LaPdCu4 (Cmmm)

This crystal was derived from LaPdNi4 (Cmmm; itself a constructed crystal) by replacing Ni by Cu.

Structure relaxed by r2SCAN in a DFT program. Relaxed separately: PBEsol and the machine-learned potential MACE-MPA-0.

Computing times, on virtual CPUs of a shared Intel Xeon server
Method | k-points | One run
r2SCAN | 9×9×9 | 4.4 min on 1 CPU
PBEsol | 9×9×9 | 86 s on 2 CPUs
r2SCAN (second run) | 9×9×9 | 1.9 min on 1 CPU
MACE-MPA-0 | n/a | 2.3 s on 1 CPU
One run is the wall time to compute the 6-atom cell from scratch, at fixed geometry with those k-points, plus any analysis of its bands, orbitals and charges, which differs between methods.

The density of states is a broadened average over interpolated bands, and can be 20% or more from the value at the Fermi level itself.

The crystal is orthorhombic (Cmmm). Its primitive cell in POSCAR format:
LaPdCu4
1.0
2.4956 -4.7 0
2.4956 4.7 0
0 0 4.077
Cu Pd La
4 1 1
Direct
0 0.5 0.5
0.5 0 0.5
0.6824 0.3176 0
0.3176 0.6824 0
0.5 0.5 0.5
0 0 0

Property | r2SCAN | PBEsol | MACE-MPA-0
Formation energy (eV/atom) | −0.323 | −0.305 | −0.325
Volume per atom (Å³) | 15.94 | 15.55 | 16.47
Bulk modulus (GPa) | n/a | 125 | 99
Density of states at E_F (states/eV per atom) | 0.47 | 0.48 | n/a
Shear modulus (GPa) | n/a | 47 | 41
Debye temperature from elasticity (K) | n/a | 307 | 288
Highest phonon at Γ (cm⁻¹) | 259 | 270 | 231

It has no band gap in r2SCAN.

At 0 K, r2SCAN finds no imaginary vibration at the zone centre.